Relaxed surfaces of BiSc6Se5 (C2/m)

Miller indices refer to the conventional cell with roughly a = 6.8 Å, b = 11.8 Å, c = 6.8 Å, beta = 109.5°. A slab's termination, or an adsorbate's site, needn't be the most stable one. Unless it was free, the lattice is the bulk crystal's, which may come from another functional.

A (10-1) slab with H added as an adsorbate (3 Bi, 1 H, 18 Sc and 15 Se atoms), relaxed in RPBE with the first 23 atoms held:
37
Lattice="7.9628 0 0 0 11.9354 0 0 0 20.8101" pbc="T T F"
Bi 1.988 5.968 5.754
Se 1.964 1.972 6.22
Se 5.969 1.965 6.167
Se 1.964 9.963 6.22
Se 5.969 9.97 6.167
Se 5.947 5.968 6.319
Sc 3.939 0 6.397
Sc 0.003 0 6.599
Sc 4.017 3.925 6.573
Sc 7.907 3.93 6.578
Sc 4.017 8.011 6.573
Sc 7.907 8.006 6.578
Bi 3.972 0 9.155
Se 7.954 0 9.155
Sc 1.838 2.088 9.158
Sc 6.107 2.088 9.152
Se 3.972 3.956 9.155
Se 7.954 4.079 9.155
Sc 5.942 5.968 9.217
Se 7.954 7.857 9.155
Se 3.972 7.979 9.155
Sc 1.838 9.847 9.158
Sc 6.107 9.847 9.152
Sc 1.993 5.968 9.094
Sc 7.939 0 11.714
Sc 3.931 3.923 11.741
Sc 0.034 3.963 11.733
Sc 0.034 7.973 11.733
Sc 3.931 8.013 11.741
Se 6.007 2.001 12.025
Se 2.006 5.968 11.989
Se 6.007 9.934 12.025
Sc 4.023 0 12.141
Se 1.951 1.995 12.068
Se 1.951 9.94 12.068
Bi 5.943 5.968 12.576
H 3.935 0 13.979

A (10-1) slab with H added as an adsorbate (3 Bi, 1 H, 18 Sc and 15 Se atoms), relaxed in RPBE with the first 23 atoms held:
37
Lattice="7.9628 0 0 0 11.9354 0 0 0 20.8101" pbc="T T F"
Bi 1.988 5.968 5.754
Se 1.964 1.972 6.22
Se 5.969 1.965 6.167
Se 1.964 9.963 6.22
Se 5.969 9.97 6.167
Se 5.947 5.968 6.319
Sc 3.939 0 6.397
Sc 0.003 0 6.599
Sc 4.017 3.925 6.573
Sc 7.907 3.93 6.578
Sc 4.017 8.011 6.573
Sc 7.907 8.006 6.578
Bi 3.972 0 9.155
Se 7.954 0 9.155
Sc 1.838 2.088 9.158
Sc 6.107 2.088 9.152
Se 3.972 3.956 9.155
Se 7.954 4.079 9.155
Sc 5.942 5.968 9.217
Se 7.954 7.857 9.155
Se 3.972 7.979 9.155
Sc 1.838 9.847 9.158
Sc 6.107 9.847 9.152
Sc 2.007 5.98 9.059
H 5.949 4.848 10.896
Sc 7.959 0.08 11.713
Sc 4.244 4.301 11.753
Sc 7.685 4.288 11.754
Sc 0.005 8.054 11.77
Sc 3.936 8.055 11.779
Sc 3.907 0.097 11.912
Se 1.929 2.101 12.036
Se 1.991 6.026 11.951
Se 5.955 2.053 12.07
Se 1.955 10.024 12.114
Se 5.956 10.079 12.051
Bi 5.956 6.327 13.26

A (10-1) slab with OH added as an adsorbate (3 Bi, 1 H, 1 O, 18 Sc and 15 Se atoms), relaxed in RPBE with the first 23 atoms held:
38
Lattice="7.9628 0 0 0 11.9354 0 0 0 20.8101" pbc="T T F"
Bi 1.988 5.968 5.754
Se 1.964 1.972 6.22
Se 5.969 1.965 6.167
Se 1.964 9.963 6.22
Se 5.969 9.97 6.167
Se 5.947 5.968 6.319
Sc 3.939 0 6.397
Sc 0.003 0 6.599
Sc 4.017 3.925 6.573
Sc 7.907 3.93 6.578
Sc 4.017 8.011 6.573
Sc 7.907 8.006 6.578
Bi 3.972 0 9.155
Se 7.954 0 9.155
Sc 1.838 2.088 9.158
Sc 6.107 2.088 9.152
Se 3.972 3.956 9.155
Se 7.954 4.079 9.155
Sc 5.942 5.968 9.217
Se 7.954 7.857 9.155
Se 3.972 7.979 9.155
Sc 1.838 9.847 9.158
Sc 6.107 9.847 9.152
Sc 1.991 5.968 9.098
Sc 7.938 0 11.702
Sc 3.926 3.919 11.733
Sc 0.031 3.979 11.731
Sc 0.031 7.956 11.731
Sc 3.926 8.016 11.733
Se 6.004 2 12.007
Se 2.006 5.968 11.998
Se 6.004 9.935 12.007
Se 1.944 1.997 12.053
Se 1.944 9.939 12.053
Sc 4.013 0 12.327
Bi 5.933 5.968 12.586
O 3.994 -0.001 14.192
H 3.939 11.928 15.153

A (10-1) slab (3 Bi, 18 Sc and 15 Se atoms), relaxed in RPBE with the first 23 atoms held:
36
Lattice="7.9628 0 0 0 11.9354 0 0 0 20.8101" pbc="T T F"
Bi 1.988 5.968 5.754
Se 1.964 1.972 6.22
Se 5.969 1.965 6.167
Se 1.964 9.963 6.22
Se 5.969 9.97 6.167
Se 5.947 5.968 6.319
Sc 3.939 0 6.397
Sc 0.003 0 6.599
Sc 4.017 3.925 6.573
Sc 7.907 3.93 6.578
Sc 4.017 8.011 6.573
Sc 7.907 8.006 6.578
Bi 3.972 0 9.155
Se 7.954 0 9.155
Sc 1.838 2.088 9.158
Sc 6.107 2.088 9.152
Se 3.972 3.956 9.155
Se 7.954 4.079 9.155
Sc 5.942 5.968 9.217
Se 7.954 7.857 9.155
Se 3.972 7.979 9.155
Sc 1.838 9.847 9.158
Sc 6.107 9.847 9.152
Sc 1.999 5.968 9.099
Sc 7.937 0 11.709
Sc 0.033 3.934 11.732
Sc 3.924 3.927 11.736
Sc 0.033 8.001 11.732
Sc 3.924 8.009 11.736
Sc 4.001 0 11.913
Se 1.994 5.968 11.996
Se 1.972 1.966 12.141
Se 5.976 1.971 12.091
Se 1.972 9.969 12.141
Se 5.976 9.965 12.091
Bi 5.951 5.968 12.568

A (131) slab with H added as an adsorbate (3 Bi, 1 H, 18 Sc and 15 Se atoms), relaxed in RPBE with the first 23 atoms held:
37
Lattice="8.9038 0 0 3.581 10.6904 0 0 0 20.828" pbc="T T F"
Bi 2.686 8.004 5.742
Se 6.232 0.914 6.232
Se 9.784 2.68 6.175
Se 4.474 4.432 6.245
Se 6.268 9.804 6.209
Se 8.011 6.204 6.296
Sc 3.584 1.782 6.406
Sc 8.901 0.063 6.55
Sc 7.124 3.553 6.648
Sc 10.65 5.289 6.59
Sc 5.411 7.09 6.587
Sc 8.872 8.916 6.583
Se 3.651 10.655 9.116
Sc 6.413 0.847 9.171
Bi 3.559 1.777 9.164
Sc 9.608 2.707 9.157
Se 7.048 3.589 9.212
Sc 4.478 4.6 9.176
Se 10.674 5.342 9.168
Sc 8.02 6.223 9.238
Se 5.349 7.122 9.164
Se 8.928 8.903 9.161
Sc 6.221 9.645 9.152
Sc 2.698 8.019 9.082
Sc 5.287 7.153 11.739
Sc 8.934 8.955 11.747
Sc 3.598 10.681 11.683
Sc 7.1 3.501 11.784
Sc 1.835 5.331 11.751
Se 9.752 2.653 12.032
Se 11.587 8.039 12.007
Se 6.224 9.78 12.032
Se 6.278 0.858 12.076
Se 4.436 4.476 12.065
Sc 3.52 1.774 12.15
Bi 8.015 6.238 12.575
H 3.582 1.762 13.989

A (131) slab with H added as an adsorbate (3 Bi, 1 H, 18 Sc and 15 Se atoms), relaxed in RPBE with the first 23 atoms held:
37
Lattice="8.9038 0 0 3.581 10.6904 0 0 0 20.828" pbc="T T F"
Bi 2.686 8.004 5.742
Se 6.232 0.914 6.232
Se 9.784 2.68 6.175
Se 4.474 4.432 6.245
Se 6.268 9.804 6.209
Se 8.011 6.204 6.296
Sc 3.584 1.782 6.406
Sc 8.901 0.063 6.55
Sc 7.124 3.553 6.648
Sc 10.65 5.289 6.59
Sc 5.411 7.09 6.587
Sc 8.872 8.916 6.583
Se 3.651 10.655 9.116
Sc 6.413 0.847 9.171
Bi 3.559 1.777 9.164
Sc 9.608 2.707 9.157
Se 7.048 3.589 9.212
Sc 4.478 4.6 9.176
Se 10.674 5.342 9.168
Sc 8.02 6.223 9.238
Se 5.349 7.122 9.164
Se 8.928 8.903 9.161
Sc 6.221 9.645 9.152
Sc 2.718 8.04 9.073
H 9.024 6.723 10.905
Sc 12.391 10.679 11.682
Sc 7.028 3.474 11.813
Sc 10.295 5.424 11.765
Sc 5.244 7.071 11.782
Sc 8.739 8.497 11.758
Sc 3.486 1.755 11.919
Se 4.261 4.428 12.045
Se 11.516 8.004 11.998
Se 6.158 0.797 12.085
Se 9.715 2.613 12.07
Se 6.161 9.766 12.059
Bi 7.697 6.056 13.263

A (131) slab with OH added as an adsorbate (3 Bi, 1 H, 1 O, 18 Sc and 15 Se atoms), relaxed in RPBE with the first 23 atoms held:
38
Lattice="8.9038 0 0 3.581 10.6904 0 0 0 20.828" pbc="T T F"
Bi 2.686 8.004 5.742
Se 6.232 0.914 6.232
Se 9.784 2.68 6.175
Se 4.474 4.432 6.245
Se 6.268 9.804 6.209
Se 8.011 6.204 6.296
Sc 3.584 1.782 6.406
Sc 8.901 0.063 6.55
Sc 7.124 3.553 6.648
Sc 10.65 5.289 6.59
Sc 5.411 7.09 6.587
Sc 8.872 8.916 6.583
Se 3.651 10.655 9.116
Sc 6.413 0.847 9.171
Bi 3.559 1.777 9.164
Sc 9.608 2.707 9.157
Se 7.048 3.589 9.212
Sc 4.478 4.6 9.176
Se 10.674 5.342 9.168
Sc 8.02 6.223 9.238
Se 5.349 7.122 9.164
Se 8.928 8.903 9.161
Sc 6.221 9.645 9.152
Sc 2.701 8.017 9.094
Sc 1.837 5.34 11.743
Sc 5.288 7.152 11.735
Sc 8.94 8.95 11.74
Sc 3.608 10.675 11.675
Sc 7.096 3.506 11.776
Se 9.754 2.653 12.007
Se 4.437 4.477 12.046
Se 11.592 8.041 12.017
Se 6.23 9.779 12.011
Se 6.285 0.857 12.061
Sc 3.526 1.773 12.319
Bi 8.016 6.237 12.585
O 3.547 1.769 14.182
H 3.58 1.807 15.144

A (131) slab (3 Bi, 18 Sc and 15 Se atoms), relaxed in RPBE with the first 23 atoms held:
36
Lattice="8.9038 0 0 3.581 10.6904 0 0 0 20.828" pbc="T T F"
Bi 2.686 8.004 5.742
Se 6.232 0.914 6.232
Se 9.784 2.68 6.175
Se 4.474 4.432 6.245
Se 6.268 9.804 6.209
Se 8.011 6.204 6.296
Sc 3.584 1.782 6.406
Sc 8.901 0.063 6.55
Sc 7.124 3.553 6.648
Sc 10.65 5.289 6.59
Sc 5.411 7.09 6.587
Sc 8.872 8.916 6.583
Se 3.651 10.655 9.116
Sc 6.413 0.847 9.171
Bi 3.559 1.777 9.164
Sc 9.608 2.707 9.157
Se 7.048 3.589 9.212
Sc 4.478 4.6 9.176
Se 10.674 5.342 9.168
Sc 8.02 6.223 9.238
Se 5.349 7.122 9.164
Se 8.928 8.903 9.161
Sc 6.221 9.645 9.152
Sc 11.589 8.02 9.096
Sc 8.897 0.006 11.68
Sc 1.827 5.329 11.747
Sc 5.292 7.154 11.742
Sc 8.954 8.954 11.74
Sc 7.127 3.49 11.778
Sc 3.538 1.772 11.923
Se 11.596 8.04 12.029
Se 6.236 0.874 12.15
Se 0.892 2.639 12.097
Se 4.434 4.438 12.114
Se 6.227 9.816 12.079
Bi 8.014 6.241 12.594

A (10-1) slab with BiSc4Se5 beyond the crystal's formula (8 Bi, 46 Sc and 40 Se atoms), relaxed in r2SCAN:
94
Lattice="11.7785 0 0 0 15.7192 0 0 0 23.5046" pbc="T T F"
Bi 5.889 5.923 7.014
Bi 5.889 13.845 7
Se 5.889 1.98 7.346
Se 1.913 1.993 7.373
Se 9.865 1.993 7.373
Se 5.889 9.864 7.394
Se 2.033 5.838 7.527
Se 9.746 5.838 7.527
Se 2.023 9.958 7.482
Se 9.756 9.958 7.482
Se 1.933 13.813 7.501
Se 9.846 13.813 7.501
Sc 0 4.029 7.713
Sc 0 11.817 7.718
Sc 3.918 3.86 7.823
Sc 7.861 3.86 7.823
Sc 3.865 7.953 7.796
Sc 7.913 7.953 7.796
Sc 0 0.045 7.927
Sc 3.87 0.11 7.863
Sc 7.908 0.11 7.863
Sc 3.955 11.817 7.853
Sc 7.824 11.817 7.853
Sc 2.088 1.881 10.143
Sc 9.69 1.881 10.143
Sc 5.889 1.978 10.067
Sc 5.889 5.921 10.11
Sc 5.889 9.871 10.106
Sc 2.002 6.048 10.227
Sc 9.777 6.048 10.227
Sc 2.037 9.74 10.212
Sc 9.741 9.74 10.212
Sc 5.889 13.792 10.177
Sc 2.056 13.929 10.271
Sc 9.722 13.929 10.271
Se 0 7.916 10.434
Se 3.985 7.877 10.431
Se 7.794 7.877 10.431
Se 4.014 0.025 10.506
Se 7.764 0.025 10.506
Se 0 0.062 10.547
Bi 0 3.919 10.491
Se 3.921 3.971 10.465
Se 7.858 3.971 10.465
Bi 0 11.835 10.485
Se 3.912 11.838 10.482
Se 7.867 11.838 10.482
Se 1.969 2 13.039
Se 9.81 2 13.039
Bi 5.889 2.052 13.013
Se 1.875 5.946 12.999
Se 5.889 5.909 12.958
Se 9.904 5.946 12.999
Se 1.977 9.852 13.023
Bi 5.889 9.855 13.02
Se 9.801 9.852 13.023
Se 1.904 13.813 13.073
Se 5.889 13.774 13.07
Se 9.874 13.813 13.073
Sc 3.833 7.761 13.234
Sc 7.945 7.761 13.234
Sc 0 7.898 13.327
Sc 3.852 11.95 13.293
Sc 7.927 11.95 13.293
Sc 3.888 15.642 13.278
Sc 7.891 15.642 13.278
Sc 0 0.05 13.394
Sc 0 3.993 13.438
Sc 3.801 4.09 13.362
Sc 7.977 4.09 13.362
Sc 0 11.819 13.399
Sc 2.019 5.861 15.642
Sc 5.889 5.926 15.578
Sc 9.759 5.861 15.642
Sc 1.971 2.111 15.681
Sc 9.807 2.111 15.681
Sc 1.934 9.873 15.651
Sc 9.844 9.873 15.651
Sc 2.024 13.737 15.709
Sc 9.754 13.737 15.709
Sc 5.889 1.942 15.792
Sc 5.889 9.873 15.787
Se 3.856 0.133 15.978
Se 7.922 0.133 15.978
Se 3.957 7.878 16.004
Se 7.822 7.878 16.004
Se 3.867 11.732 16.022
Se 7.912 11.732 16.022
Se 3.976 3.978 16.132
Se 7.802 3.978 16.132
Se 0 11.826 16.111
Se 0 3.991 16.159
Bi 0 0.048 16.49
Bi 0 7.845 16.505

A (10-1) slab (4 Bi, 24 Sc and 20 Se atoms), relaxed in r2SCAN with the first 24 atoms held:
48
Lattice="7.8596 0 0 0 11.7785 0 0 0 23.5046" pbc="T T F"
Sc 5.857 5.889 10.231
Bi 3.899 0 10.362
Se 7.829 0 10.362
Sc 1.821 2.042 10.368
Sc 5.977 2.042 10.355
Se 3.899 3.91 10.362
Se 7.829 3.992 10.362
Se 7.829 7.786 10.362
Se 3.899 7.869 10.362
Sc 1.821 9.737 10.368
Sc 5.977 9.737 10.355
Sc 1.942 5.889 10.492
Sc 7.807 0 13.012
Se 1.919 1.897 13.143
Se 5.849 1.98 13.143
Sc 0.068 3.848 13.136
Sc 3.771 3.848 13.149
Se 1.919 5.889 13.143
Bi 5.849 5.889 13.143
Sc 0.068 7.931 13.136
Sc 3.771 7.931 13.149
Se 5.849 9.799 13.143
Se 1.919 9.882 13.143
Sc 3.891 0 13.274
Bi 1.944 5.889 7.07
Se 5.875 1.932 7.424
Se 5.875 9.846 7.424
Se 1.924 1.952 7.497
Se 5.859 5.889 7.465
Se 1.924 9.827 7.497
Sc 3.888 0 7.623
Sc 7.833 0 7.814
Sc 3.97 3.872 7.786
Sc 7.763 3.877 7.786
Sc 3.97 7.907 7.786
Sc 7.763 7.902 7.786
Sc 1.985 2.012 15.718
Sc 5.778 2.017 15.718
Sc 1.915 5.889 15.69
Sc 1.985 9.766 15.718
Sc 5.778 9.761 15.718
Sc 5.86 5.889 15.882
Se 3.89 0 16.039
Se 7.824 3.938 16.007
Se 7.824 7.841 16.007
Se 3.873 3.957 16.081
Se 3.873 7.822 16.081
Bi 7.805 0 16.435

A (10-1) slab with BiSc4Se5 beyond the crystal's formula (4 Bi, 22 Sc and 20 Se atoms), relaxed in r2SCAN:
46
Lattice="7.8596 0 0 0 11.7785 0 0 0 23.5046" pbc="T T F"
Bi 1.886 5.889 7.023
Se 5.868 5.889 7.429
Se 5.781 2.013 7.514
Se 5.781 9.765 7.514
Se 1.991 2.012 7.577
Se 1.991 9.766 7.577
Sc 3.849 0 7.709
Sc 7.779 3.843 7.815
Sc 3.907 3.935 7.846
Sc 3.907 7.843 7.846
Sc 7.779 7.936 7.815
Sc 5.87 5.889 10.145
Sc 5.993 2.025 10.245
Sc 1.923 5.889 10.211
Sc 5.993 9.753 10.245
Sc 1.809 2.026 10.307
Sc 1.809 9.752 10.307
Se 7.819 0 10.442
Se 7.834 3.985 10.438
Se 7.834 7.793 10.438
Bi 3.907 0 10.465
Se 3.892 3.919 10.47
Se 3.892 7.859 10.47
Se 5.856 1.97 13.034
Bi 5.841 5.889 13.04
Se 5.856 9.809 13.034
Se 1.914 1.904 13.066
Se 1.929 5.889 13.063
Se 1.914 9.875 13.066
Sc 0.08 3.863 13.198
Sc 0.08 7.915 13.198
Sc 7.825 0 13.294
Sc 3.755 3.864 13.259
Sc 3.755 7.915 13.259
Sc 3.878 0 13.36
Sc 1.969 2.046 15.69
Sc 5.841 1.954 15.659
Sc 1.969 9.732 15.69
Sc 5.841 9.824 15.659
Sc 5.9 5.889 15.796
Se 7.757 3.877 15.927
Se 7.757 7.902 15.927
Se 3.968 3.876 15.99
Se 3.968 7.902 15.99
Se 3.88 0 16.075
Bi 0.003 0 16.482

A (10-1) slab with Sc4Se8 beyond the crystal's formula (8 Bi, 52 Sc and 48 Se atoms), relaxed in r2SCAN:
108
Lattice="7.8596 0 0 0 23.557 0 0 0 26.2857" pbc="T T F"
Bi 1.939 17.668 7.062
Se 1.899 1.672 7.493
Se 5.875 1.664 7.495
Se 1.899 10.106 7.493
Se 5.875 10.114 7.495
Se 1.933 13.849 7.54
Se 5.856 13.845 7.466
Se 5.846 17.668 7.469
Se 1.933 21.486 7.54
Se 5.856 21.491 7.466
Sc 3.875 11.823 7.668
Sc 3.875 23.513 7.668
Sc 7.828 11.899 7.8
Sc 7.828 23.437 7.8
Sc 3.95 15.723 7.935
Sc 7.767 15.738 7.942
Sc 3.95 19.613 7.935
Sc 7.767 19.597 7.942
Sc 1.846 2.045 10.141
Sc 5.928 2.072 10.131
Sc 1.846 9.733 10.141
Sc 5.928 9.707 10.131
Se 3.869 3.966 10.188
Se 7.831 4.014 10.193
Se 3.869 7.813 10.188
Se 7.831 7.764 10.193
Sc 1.91 17.668 10.238
Sc 5.883 17.668 10.193
Sc 1.785 13.852 10.332
Sc 5.992 13.884 10.301
Sc 1.785 21.484 10.332
Sc 5.992 21.452 10.301
Se 7.803 0.002 10.366
Sc 5.81 5.889 10.371
Bi 3.904 11.817 10.449
Se 7.803 11.777 10.366
Bi 3.904 23.518 10.449
Se 3.881 15.706 10.549
Se 3.881 19.63 10.549
Sc 1.946 5.889 10.563
Se 7.835 15.791 10.572
Se 7.835 19.544 10.572
Sc 0.072 3.832 12.985
Sc 3.769 3.851 12.981
Sc 0.072 7.946 12.985
Sc 3.769 7.927 12.981
Sc 7.791 11.791 12.981
Sc 7.791 23.544 12.981
Se 1.923 1.895 13.055
Se 5.848 1.989 13.062
Se 5.848 9.789 13.062
Se 1.923 9.883 13.055
Se 1.935 17.668 13.093
Bi 5.834 17.668 13.134
Se 1.904 5.889 13.193
Bi 5.864 5.889 13.151
Se 1.916 13.674 13.231
Se 5.85 13.768 13.224
Se 5.85 21.568 13.224
Se 1.916 21.662 13.231
Sc 3.907 0.013 13.305
Sc 3.907 11.766 13.305
Sc 0.069 15.63 13.305
Sc 3.767 15.611 13.3
Sc 0.069 19.706 13.305
Sc 3.767 19.725 13.3
Se 7.817 3.927 15.737
Se 3.863 4.013 15.714
Se 3.863 7.766 15.714
Se 7.817 7.851 15.737
Sc 1.892 17.668 15.723
Bi 7.794 0.039 15.837
Bi 7.794 11.74 15.837
Se 3.895 -0.002 15.92
Se 3.895 11.78 15.92
Sc 5.888 17.668 15.915
Sc 2.053 2.073 15.954
Sc 5.706 2.105 15.985
Sc 1.928 5.889 16.047
Sc 2.053 9.705 15.954
Sc 5.706 9.673 15.985
Sc 5.815 5.889 16.093
Sc 1.992 13.824 16.145
Se 7.829 15.744 16.098
Se 3.867 15.793 16.093
Se 3.867 19.543 16.093
Se 7.829 19.591 16.098
Sc 1.992 21.512 16.145
Sc 5.77 13.85 16.155
Sc 5.77 21.485 16.155
Sc 3.931 3.96 18.344
Sc 3.931 7.819 18.344
Sc 7.748 3.944 18.351
Sc 7.748 7.834 18.351
Sc 3.87 0.12 18.485
Sc 3.87 11.658 18.485
Sc 7.823 0.044 18.618
Sc 7.823 11.734 18.618
Se 1.905 2.071 18.745
Se 1.905 9.708 18.745
Se 5.842 2.066 18.819
Se 5.851 5.889 18.817
Se 5.842 9.712 18.819
Se 5.823 13.443 18.791
Se 1.94 13.451 18.793
Se 1.94 21.885 18.793
Se 5.823 21.893 18.791
Bi 1.9 5.889 19.223

A (10-1) slab with Bi2Sc4Se6 beyond the crystal's formula (10 Bi, 52 Sc and 46 Se atoms), relaxed in r2SCAN:
108
Lattice="7.8596 0 0 0 23.557 0 0 0 26.2857" pbc="T T F"
Bi 1.929 17.823 7.042
Bi 1.917 5.953 7.319
Se 1.919 1.902 7.447
Se 5.837 1.887 7.441
Se 5.846 21.662 7.393
Se 5.844 5.617 7.545
Se 5.831 17.805 7.51
Se 1.915 21.652 7.451
Se 1.889 14.026 7.609
Se 5.865 14.049 7.561
Sc 3.859 23.548 7.701
Sc 7.822 0.01 7.823
Sc 3.872 3.889 7.776
Sc 7.816 3.87 7.793
Sc 3.875 15.743 7.806
Sc 7.808 15.788 7.812
Sc 3.94 19.76 7.838
Sc 7.756 19.762 7.86
Bi 3.885 11.68 9.924
Sc 5.822 5.978 10.122
Sc 1.936 5.978 10.206
Sc 1.861 13.741 10.243
Sc 5.904 13.732 10.212
Sc 1.774 21.548 10.247
Sc 5.99 21.533 10.226
Sc 1.758 1.991 10.255
Sc 6.008 1.986 10.263
Se 7.809 7.895 10.328
Sc 1.906 17.75 10.27
Sc 5.866 17.782 10.255
Se 3.876 3.907 10.416
Se 7.817 4.023 10.431
Se 3.881 7.915 10.377
Se 7.804 11.737 10.377
Se 3.883 15.764 10.424
Se 7.811 15.767 10.429
Se 3.871 19.693 10.443
Se 7.809 23.548 10.369
Bi 3.889 0.005 10.471
Se 7.83 19.597 10.464
Sc 1.849 9.781 10.675
Sc 5.914 9.784 10.693
Sc 7.783 0.017 12.951
Se 1.92 13.672 12.987
Se 5.848 13.734 12.976
Se 1.923 1.898 13.132
Se 5.847 1.972 13.141
Sc 0.044 3.838 13.146
Se 1.917 5.883 13.126
Bi 5.852 5.898 13.082
Sc 0.065 7.936 13.125
Sc 3.768 7.93 13.134
Sc 3.875 11.783 13.092
Sc 0.038 19.716 13.112
Sc 3.795 19.719 13.14
Se 5.851 21.585 13.144
Sc 3.8 3.841 13.173
Sc 7.823 11.774 13.194
Sc 0.07 15.627 13.152
Sc 3.773 15.621 13.16
Se 1.922 17.674 13.159
Bi 5.846 17.659 13.204
Se 1.915 21.659 13.154
Se 5.85 9.823 13.309
Se 1.919 9.885 13.299
Sc 3.914 23.54 13.335
Sc 1.989 13.776 15.611
Sc 5.784 13.773 15.593
Se 7.827 3.864 15.843
Se 3.868 3.96 15.822
Bi 7.809 23.552 15.815
Se 3.889 0.009 15.917
Se 3.887 7.79 15.856
Se 7.815 7.793 15.862
Se 3.894 11.82 15.908
Se 7.817 15.642 15.908
Se 3.881 19.534 15.854
Se 7.822 19.65 15.869
Sc 2.064 2.009 16.039
Sc 1.932 5.807 16.016
Sc 5.832 5.775 16.031
Sc 1.977 9.816 16.043
Se 3.889 15.661 15.958
Sc 2.08 21.566 16.031
Sc 5.69 21.571 16.023
Sc 5.708 2.024 16.06
Sc 5.794 9.825 16.073
Sc 1.903 17.579 16.08
Sc 5.876 17.579 16.163
Bi 7.813 11.877 16.361
Sc 3.942 3.795 18.426
Sc 7.758 3.797 18.448
Sc 3.89 7.769 18.474
Sc 7.823 7.814 18.48
Sc 3.882 19.687 18.493
Sc 7.825 19.668 18.509
Sc 3.876 23.547 18.463
Sc 7.839 0.009 18.585
Se 1.949 9.531 18.677
Se 5.833 9.508 18.725
Se 5.854 17.94 18.741
Se 1.924 1.905 18.835
Se 5.867 5.752 18.776
Se 1.92 21.655 18.838
Se 5.861 21.67 18.845
Se 5.852 1.895 18.893
Bi 1.922 17.604 18.967
Bi 1.909 5.734 19.244

A (10-1) slab with Sc4Se8 beyond the crystal's formula (8 Bi, 52 Sc and 48 Se atoms), relaxed in r2SCAN:
108
Lattice="7.8596 0 0 0 23.557 0 0 0 29.0668" pbc="T T F"
Se 1.899 21.733 7.546
Sc 3.877 0.019 7.637
Se 1.896 1.853 7.581
Se 5.86 1.855 7.584
Se 5.858 21.727 7.555
Sc 7.809 0.015 7.74
Bi 3.879 11.78 9.777
Se 3.892 15.652 10.145
Se 7.796 15.68 10.057
Sc 1.879 21.412 10.126
Sc 5.879 21.379 10.127
Sc 1.881 2.142 10.176
Sc 5.877 2.166 10.176
Se 7.811 7.876 10.218
Se 7.808 11.77 10.15
Se 3.862 4.045 10.322
Se 7.823 4.067 10.336
Se 3.877 7.9 10.293
Se 3.851 19.482 10.286
Se 7.832 19.47 10.292
Bi 3.896 23.543 10.441
Se 7.798 23.539 10.355
Sc 5.821 5.955 10.464
Sc 5.832 17.571 10.46
Sc 1.93 5.975 10.619
Sc 1.857 9.805 10.644
Sc 5.904 9.807 10.63
Sc 1.848 13.794 10.615
Sc 5.92 13.756 10.586
Sc 1.918 17.498 10.633
Sc 0.086 15.556 12.839
Sc 3.888 11.801 12.895
Sc 7.803 11.811 12.869
Sc 3.722 15.592 12.886
Sc 7.792 -0.002 13.027
Se 1.911 1.911 13.066
Se 5.847 2.002 13.08
Sc 0.076 8.006 13.064
Sc 3.745 7.974 13.115
Sc 0.033 19.667 13.068
Sc 3.796 19.659 13.08
Se 1.916 21.613 13.059
Se 5.839 21.554 13.075
Sc 0.074 3.861 13.178
Sc 3.762 3.857 13.182
Se 1.909 5.92 13.173
Bi 5.853 5.93 13.221
Se 5.828 13.761 13.239
Sc 3.888 0.009 13.302
Se 5.833 9.826 13.251
Se 1.927 9.928 13.27
Se 1.927 13.65 13.291
Se 1.894 17.637 13.275
Bi 5.857 17.587 13.252
Sc 1.9 5.88 15.765
Se 3.894 11.809 15.792
Bi 7.79 11.86 15.815
Se 7.82 15.686 15.827
Se 3.861 15.796 15.776
Se 3.861 19.519 15.797
Se 7.814 19.62 15.816
Bi 7.795 23.516 15.845
Sc 2.026 2.032 15.885
Sc 5.714 2.028 15.889
Se 3.879 23.526 15.894
Se 7.801 3.887 15.987
Se 3.877 3.978 16.001
Sc 5.855 5.891 16.04
Se 3.872 7.833 16.008
Se 7.809 7.892 15.992
Sc 1.992 9.787 15.987
Sc 5.755 9.779 15.998
Sc 5.712 21.441 16.003
Sc 2.043 21.472 15.952
Sc 2.066 13.854 16.181
Sc 5.702 13.89 16.228
Sc 1.9 17.645 16.171
Sc 5.844 17.635 16.198
Sc 3.87 11.949 18.434
Sc 3.931 19.641 18.423
Sc 7.743 19.639 18.436
Sc 3.858 23.471 18.448
Sc 3.94 15.652 18.452
Sc 7.728 15.69 18.48
Bi 1.892 5.903 18.626
Sc 7.816 11.875 18.607
Sc 7.827 23.491 18.603
Se 1.925 1.844 18.745
Se 5.825 1.822 18.731
Se 5.85 5.907 18.712
Se 1.937 9.965 18.781
Se 5.815 9.976 18.775
Se 1.911 21.546 18.773
Se 5.837 21.57 18.849
Sc 3.907 3.747 18.891
Sc 7.771 3.723 18.891
Sc 3.909 8.034 18.941
Sc 7.768 8.067 18.939
Se 1.896 13.794 18.922
Se 5.84 17.677 18.917
Se 5.852 13.766 19.01
Bi 1.909 17.666 19.29
Sc 5.838 5.874 21.327
Sc 1.911 5.87 21.43
Se 3.892 4.037 21.486
Se 7.787 4.034 21.483
Se 3.889 7.713 21.52
Se 7.79 7.72 21.512
